Relaxed point defects in Ag2SiMgSe4 (I-4)

Each is one defect in a periodic cell, named by the atoms that it adds and removes. Nearby atoms may have rearranged, and its site needn't be the most stable one. Unless it was free, the lattice is the bulk crystal's, which may come from another functional.

One Se vacancy (Ag12Mg6Se23Si6, charge +2), loosely relaxed in r2SCAN+rVV10:
47
Lattice="2.9816 -8.9447 -5.5665 2.9816 8.9447 -5.5665 8.9447 -2.9816 5.5665" pbc="T T T"
Ag 5.863 -3.565 -8.116
Ag 5.473 3.307 -7.793
Mg 9.391 -0.688 -7.578
Se 4.636 1.084 -6.982
Se 7.145 -1.504 -6.903
Se 4.248 -4.81 -6.518
Si 6.377 -5.328 -6.179
Ag 3.172 2.966 -5.795
Ag 9.048 -2.955 -5.633
Si 5.984 -0.065 -5.553
Ag 2.926 -2.616 -5.423
Se 7.382 1.328 -4.43
Se 7.308 -4.572 -4.3
Se 10.712 -1.339 -4.287
Se 4.694 4.587 -4.241
Se 13.242 -4.924 -4.07
Se 4.652 -1.207 -4.101
Ag 8.981 -6.055 -2.903
Mg 11.879 -3.121 -2.857
Mg 6.165 2.944 -2.894
Mg 5.886 -2.998 -2.835
Ag 8.964 0.001 -2.829
Ag 2.786 0.141 -2.777
Se 10.188 -4.316 -1.373
Se 7.583 -1.719 -1.442
Se 10.351 1.658 -1.363
Se 4.357 1.79 -1.429
Se 7.666 -7.614 -1.25
Se 1.585 -1.59 -1.252
Se 7.713 4.288 -1.336
Se 10.389 -10.206 -1.242
Se 4.338 -4.209 -1.198
Ag 11.456 5.6 -0.162
Si 8.915 -2.944 -0.064
Ag 6.006 -0.102 -0.123
Si 2.945 -2.893 0.047
Si 8.975 2.879 -0.025
Si 9.052 -8.872 0.06
Ag 6.107 -5.848 0.061
Se 10.287 -1.536 1.107
Se 7.585 1.523 1.175
Se 10.336 -7.487 1.334
Se 4.169 -1.39 1.257
Se 7.623 -4.161 1.374
Mg 8.943 -0.051 2.652
Mg 8.935 -5.87 2.757
Ag 5.852 -2.701 2.762

One Se vacancy (Ag12Mg6Se23Si6, charge -2), relaxed in r2SCAN+rVV10:
47
Lattice="2.9816 -8.9447 -5.5665 2.9816 8.9447 -5.5665 8.9447 -2.9816 5.5665" pbc="T T T"
Ag 6.418 -0.349 -10.472
Mg 8.411 -0.034 -8.607
Ag 6.047 -2.591 -8.527
Se 4.701 -4.405 -7.094
Se 4.796 1.365 -6.975
Se 7.382 -1.347 -6.631
Si 5.989 5.863 -5.624
Ag 9.244 -3.039 -5.527
Si 5.924 0.005 -5.532
Ag 3.089 2.78 -5.548
Si 5.721 -5.666 -5.371
Se 13.022 -4.516 -4.333
Se 7.337 -4.353 -4.273
Se 4.605 4.618 -4.268
Se 4.564 -1.293 -4.207
Se 10.636 -1.26 -4.206
Se 7.185 1.406 -4.207
Ag 4.058 -6.856 -4.06
Mg 11.955 2.907 -2.793
Ag 8.762 -5.883 -2.699
Mg 5.906 -2.951 -2.723
Mg 11.934 -2.876 -2.696
Ag 8.883 0.069 -2.727
Ag 3.001 0.16 -2.667
Mg 5.777 2.946 -2.706
Se 4.213 -4.418 -1.461
Se 7.625 4.21 -1.464
Se 7.513 -7.812 -1.44
Se 10.283 -4.226 -1.257
Se 1.658 -1.727 -1.325
Se 7.525 -1.644 -1.21
Se 10.333 1.651 -1.194
Se 10.447 -10.259 -1.149
Se 4.173 1.844 -1.072
Ag 5.944 -6.025 -0.192
Si 8.969 -8.92 -0.031
Ag 11.926 -6.04 -0.03
Si 8.855 2.944 -0.007
Si 8.897 -2.974 0.054
Ag 5.76 -0.003 0.077
Se 7.603 -4.403 1.295
Se 7.511 1.643 1.309
Se 10.326 -7.7 1.354
Se 4.177 -1.703 1.372
Se 10.161 -1.594 1.374
Ag 6.08 -2.835 2.815
Mg 8.907 0.13 2.855

One Se vacancy (Ag12Mg6Se23Si6, charge -1, atomic moments summing to 0.5 μB), relaxed in r2SCAN+rVV10:
47
Lattice="2.9816 -8.9447 -5.5665 2.9816 8.9447 -5.5665 8.9447 -2.9816 5.5665" pbc="T T T"
Ag 6.264 -0.01 -10.673
Mg 8.49 0.064 -8.647
Ag 6.035 -2.821 -8.396
Se 4.861 1.4 -7.078
Se 4.621 -4.526 -6.912
Se 7.388 -1.298 -6.749
Ag 3.102 2.805 -5.663
Si 5.96 0.045 -5.583
Si 5.945 5.894 -5.589
Ag 9.08 -3.046 -5.547
Si 5.73 -5.811 -5.31
Se 13.148 -4.584 -4.256
Se 4.588 -1.254 -4.276
Se 4.616 4.559 -4.266
Se 7.258 -4.44 -4.214
Se 10.617 -1.322 -4.243
Se 7.206 1.426 -4.231
Ag 3.92 -6.645 -3.773
Ag 8.921 0.074 -2.779
Ag 8.853 -5.91 -2.714
Mg 5.891 -2.888 -2.732
Mg 11.966 -2.892 -2.734
Ag 2.985 0.101 -2.678
Mg 5.807 2.931 -2.658
Se 4.198 -4.344 -1.457
Se 7.546 -7.79 -1.427
Se 7.62 4.232 -1.379
Se 10.303 -4.213 -1.287
Se 1.601 -1.668 -1.253
Se 10.427 -10.311 -1.171
Se 7.558 -1.623 -1.246
Se 10.344 1.67 -1.243
Se 4.162 1.765 -1.044
Ag 5.929 -5.994 -0.203
Si 8.959 -8.959 -0.022
Ag 11.845 -5.997 0.03
Si 8.918 -2.959 0.025
Si 8.921 2.956 0.01
Ag 5.839 -0.022 0.087
Se 7.621 -4.389 1.261
Se 10.222 -1.591 1.322
Se 7.583 1.642 1.322
Se 10.326 -7.749 1.387
Se 4.164 -1.671 1.377
Mg 8.99 -6.001 2.764
Ag 6.047 -2.897 2.791
Mg 8.929 0.057 2.838

One Se vacancy (Ag12Mg6Se23Si6, charge +1, atomic moments summing to 0.6 μB), loosely relaxed in r2SCAN+rVV10:
47
Lattice="2.9816 -8.9447 -5.5665 2.9816 8.9447 -5.5665 8.9447 -2.9816 5.5665" pbc="T T T"
Ag 5.82 -3.427 -8.125
Ag 5.495 3.371 -7.769
Mg 9.672 -1.024 -7.13
Se 4.629 1.119 -7.022
Se 7.188 -1.404 -6.921
Se 4.323 -4.921 -6.517
Si 6.576 -5.214 -6.236
Ag 3.123 2.985 -5.826
Ag 8.497 -3.5 -5.738
Ag 3.152 -2.742 -5.553
Si 5.986 -0.022 -5.563
Si 5.919 6.046 -5.456
Se 10.645 -1.366 -4.505
Se 7.354 1.412 -4.451
Se 4.629 4.581 -4.27
Se 13.181 -4.851 -4.127
Se 4.649 -1.163 -4.117
Se 6.92 -4.902 -3.975
Ag 9.103 -5.855 -2.958
Ag 9.005 0.016 -2.959
Mg 11.827 -3.049 -2.91
Mg 6.041 2.918 -2.855
Mg 5.91 -2.905 -2.793
Ag 2.828 0.219 -2.714
Se 7.755 -7.654 -1.399
Se 7.644 -1.636 -1.423
Se 10.301 1.707 -1.407
Se 7.653 4.349 -1.374
Se 10.436 -10.184 -1.266
Se 10.292 -4.281 -1.29
Se 1.623 -1.594 -1.26
Se 4.424 1.702 -1.29
Se 4.371 -4.149 -1.149
Ag 11.503 5.61 -0.204
Ag 6.191 -5.946 -0.097
Si 8.945 -2.914 -0.054
Si 8.915 2.925 -0.058
Si 9.093 -8.817 0.022
Ag 5.951 -0.268 0.047
Se 10.297 -1.518 1.149
Se 7.564 1.544 1.148
Se 10.342 -7.449 1.332
Se 7.609 -4.182 1.309
Se 4.011 -1.36 1.427
Ag 5.929 -2.64 2.672
Mg 8.989 0.05 2.654
Mg 8.942 -5.832 2.761

One Se vacancy (Ag24Mg12Se47Si12), relaxed in r2SCAN+rVV10:
95
Lattice="8.9447 8.9447 5.5665 8.9447 -8.9447 -5.5665 -5.9631 5.9631 -11.1331" pbc="T T T"
Ag 3.814 -0.775 -14.839
Se 1.976 -1.588 -12.781
Se 4.139 1.626 -12.655
Se 4.453 -4.255 -12.473
Se -1.609 1.757 -12.409
Ag 0.168 -0.132 -11.388
Ag 5.852 0.109 -11.334
Si 3.067 -2.936 -11.237
Si 2.961 2.946 -11.206
Si -3.002 3.015 -11.102
Si 8.923 2.98 -11.095
Ag -0.038 5.976 -11.114
Ag 11.832 5.922 -11.027
Se 7.598 -4.325 -9.853
Se 4.318 -1.583 -9.874
Se 1.63 1.602 -9.909
Se 7.598 1.567 -9.885
Se 4.291 4.247 -9.862
Se -1.785 4.413 -9.771
Se 1.698 7.607 -9.837
Se 7.602 7.567 -9.839
Se 10.194 4.265 -9.695
Mg -3.142 6.184 -8.488
Mg 2.967 0.013 -8.388
Ag 0.004 3.027 -8.415
Mg 2.996 5.918 -8.405
Ag 0.03 9.01 -8.365
Ag 6.017 -2.864 -8.317
Mg 8.941 0.017 -8.344
Ag 6.014 2.942 -8.312
Ag 12.007 2.947 -8.278
Mg 8.966 6.038 -8.306
Ag 5.997 8.971 -8.274
Se 1.361 -1.311 -6.885
Se 1.336 4.682 -6.889
Se 4.595 7.227 -6.883
Se -1.386 7.295 -6.94
Se 7.383 -7.268 -6.796
Se 4.718 -4.628 -6.824
Se 7.353 -1.24 -6.765
Se 4.572 1.305 -6.838
Se 10.552 1.32 -6.825
Se 7.347 4.672 -6.847
Se 1.366 10.665 -6.841
Si 0.009 -0.003 -5.579
Si -0.063 5.97 -5.613
Si 5.968 5.961 -5.561
Ag 2.942 8.898 -5.579
Si 5.997 -5.98 -5.485
Si 5.926 0.032 -5.508
Si 11.912 0.013 -5.531
Ag 8.875 2.916 -5.472
Ag 2.972 3.04 -5.524
Ag 8.779 -3.05 -5.427
Se 10.646 4.7 -4.378
Se 7.321 7.375 -4.371
Se 10.633 -1.37 -4.252
Se 1.243 7.29 -4.265
Se 4.659 10.54 -4.284
Se 4.684 -1.4 -4.227
Se 1.299 1.345 -4.248
Se 13.205 1.382 -4.217
Se 4.66 4.655 -4.198
Se 7.13 1.407 -4.13
Se 7.382 -4.857 -4.05
Mg 6.066 -3.017 -2.783
Ag 3.038 -0.009 -2.765
Ag 14.947 0.037 -2.768
Ag 8.986 0.055 -2.833
Mg -0.003 3.016 -2.793
Mg 11.964 3.133 -2.798
Ag 8.902 5.954 -2.816
Mg 5.991 8.929 -2.805
Mg 11.9 -2.956 -2.669
Ag 2.903 5.949 -2.699
Mg 5.768 2.973 -2.585
Se 7.591 -1.613 -1.296
Se 13.568 -1.642 -1.259
Se 10.308 1.798 -1.35
Se 7.548 4.303 -1.288
Se 4.319 7.678 -1.301
Se 7.627 10.241 -1.347
Se 1.53 4.296 -1.196
Se 4.111 1.688 -1.066
Ag 11.81 0.026 -0.047
Si 8.944 3.03 0.013
Ag 5.848 5.911 0.016
Ag 11.928 5.955 0.009
Ag 5.978 11.843 0.004
Si 2.676 2.932 0.293
Se 10.242 4.359 1.348
Se 7.62 7.59 1.265
Se 4.157 4.327 1.39
Mg 8.933 6.026 2.804
Se 10.528 7.344 4.347
